Relaxed surfaces of Fe2Pd5 (C2/c)

Miller indices refer to the conventional cell with roughly a = 12.3 Å, b = 4.7 Å, c = 7.1 Å, beta = 94.3°. A slab's termination, or an adsorbate's site, needn't be the most stable one. Unless it was free, the lattice is the bulk crystal's, which may come from another functional.

A (201) slab (8 Fe and 20 Pd atoms, net moment 32.4 μB), relaxed in RPBE:
28
Lattice="4.7456 0 0 -2.3728 9.8655 0 0 0 21.3488" pbc="T T F"
Pd 0.758 2.724 7.238
Pd -1.542 9.812 7.249
Pd 3.118 4.18 7.282
Pd 0.746 5.601 7.283
Pd -1.579 7.049 7.356
Fe 3.132 1.437 7.472
Fe 0.744 8.364 7.46
Fe -0.853 5.537 9.448
Fe -0.852 8.478 9.481
Pd 1.518 9.782 9.464
Pd 1.531 1.377 9.551
Pd 3.919 2.813 9.556
Pd 1.44 6.972 9.554
Pd 1.495 4.245 9.711
Pd -1.495 6.959 11.638
Pd 3.305 4.232 11.794
Pd 0.827 8.391 11.793
Pd -1.531 9.827 11.798
Pd 3.228 1.422 11.885
Fe 0.852 2.726 11.868
Fe 0.853 5.667 11.9
Fe 4.001 2.84 13.889
Fe 1.614 9.766 13.877
Pd 1.579 4.155 13.992
Pd 1.542 1.392 14.1
Pd -0.746 5.603 14.066
Pd 1.628 7.024 14.067
Pd -0.758 8.48 14.111

A (201) slab with O added as an adsorbate (16 Fe, 1 O and 40 Pd atoms, net moment 65 μB), relaxed in RPBE with the first 28 atoms held:
57
Lattice="9.4912 0 0 -2.3728 9.8655 0 0 0 21.3488" pbc="T T F"
Pd 0.758 2.724 5.988
Pd 5.503 2.724 5.988
Pd 3.118 4.18 6.032
Pd 7.863 4.18 6.032
Pd 0.746 5.601 6.033
Pd 5.491 5.601 6.033
Pd -1.542 9.812 5.999
Pd 3.203 9.812 5.999
Pd -1.579 7.049 6.106
Pd 3.166 7.049 6.106
Fe 3.132 1.437 6.222
Fe 7.877 1.437 6.222
Fe 0.744 8.364 6.21
Fe 5.49 8.364 6.21
Fe -0.853 5.537 8.198
Fe 3.892 5.537 8.198
Fe -0.852 8.478 8.231
Fe 3.894 8.478 8.231
Pd 1.518 9.782 8.214
Pd 6.263 9.782 8.214
Pd 1.531 1.377 8.301
Pd 6.277 1.377 8.301
Pd 3.919 2.813 8.306
Pd 8.664 2.813 8.306
Pd 1.44 6.972 8.304
Pd 6.186 6.972 8.304
Pd 1.495 4.245 8.461
Pd 6.24 4.245 8.461
Pd 3.228 6.949 10.392
Pd -1.502 6.966 10.385
Pd 8.046 4.24 10.532
Pd 5.546 8.393 10.526
Pd -1.548 9.819 10.531
Pd 7.961 1.43 10.619
Fe 0.84 2.727 10.595
Fe 5.58 2.71 10.611
Pd 3.318 4.213 10.556
Fe 0.841 5.674 10.645
Fe 5.581 5.675 10.637
Pd 0.822 8.403 10.552
Pd 3.191 9.843 10.567
Pd 3.205 1.424 10.663
Fe 8.712 2.863 12.637
Fe 6.321 9.751 12.613
Fe 3.966 2.845 12.744
Pd 1.557 4.153 12.72
Pd 6.303 4.175 12.703
Fe 1.578 9.744 12.73
Pd 1.372 1.389 12.843
Pd -0.766 5.599 12.812
Pd 3.974 5.603 12.816
Pd 1.601 7.011 12.82
Pd 6.355 7.022 12.806
Pd 3.978 8.442 12.84
Pd -0.787 8.469 12.839
Pd 6.488 1.388 12.911
O 4.402 1.363 13.794

A (201) slab (16 Fe and 40 Pd atoms, net moment 64.4 μB), relaxed in RPBE with the first 28 atoms held:
56
Lattice="9.4912 0 0 -2.3728 9.8655 0 0 0 21.3488" pbc="T T F"
Pd 0.758 2.724 5.988
Pd 5.503 2.724 5.988
Pd 3.118 4.18 6.032
Pd 7.863 4.18 6.032
Pd 0.746 5.601 6.033
Pd 5.491 5.601 6.033
Pd -1.542 9.812 5.999
Pd 3.203 9.812 5.999
Pd -1.579 7.049 6.106
Pd 3.166 7.049 6.106
Fe 3.132 1.437 6.222
Fe 7.877 1.437 6.222
Fe 0.744 8.364 6.21
Fe 5.49 8.364 6.21
Fe -0.853 5.537 8.198
Fe 3.892 5.537 8.198
Fe -0.852 8.478 8.231
Fe 3.894 8.478 8.231
Pd 1.518 9.782 8.214
Pd 6.263 9.782 8.214
Pd 1.531 1.377 8.301
Pd 6.277 1.377 8.301
Pd 3.919 2.813 8.306
Pd 8.664 2.813 8.306
Pd 1.44 6.972 8.304
Pd 6.186 6.972 8.304
Pd 1.495 4.245 8.461
Pd 6.24 4.245 8.461
Pd -1.507 6.958 10.393
Pd 3.24 6.96 10.392
Pd 3.295 4.234 10.546
Pd 8.04 4.23 10.549
Pd 0.812 8.389 10.54
Pd 5.562 8.394 10.544
Pd 3.2 9.825 10.546
Pd 3.218 1.425 10.632
Pd 7.959 1.425 10.633
Fe 0.841 2.727 10.623
Fe 5.584 2.731 10.616
Pd -1.543 9.833 10.553
Fe 0.841 5.665 10.651
Fe 5.588 5.668 10.653
Fe 3.983 2.84 12.643
Fe 8.74 2.834 12.643
Fe 1.597 9.77 12.627
Fe 6.349 9.778 12.631
Pd 1.569 4.156 12.749
Pd 6.314 4.152 12.75
Pd 6.264 1.395 12.841
Pd -0.756 5.602 12.82
Pd 3.991 5.604 12.819
Pd 1.617 7.027 12.815
Pd 6.362 7.027 12.82
Pd 1.55 1.394 12.858
Pd -0.767 8.484 12.865
Pd 3.977 8.489 12.865
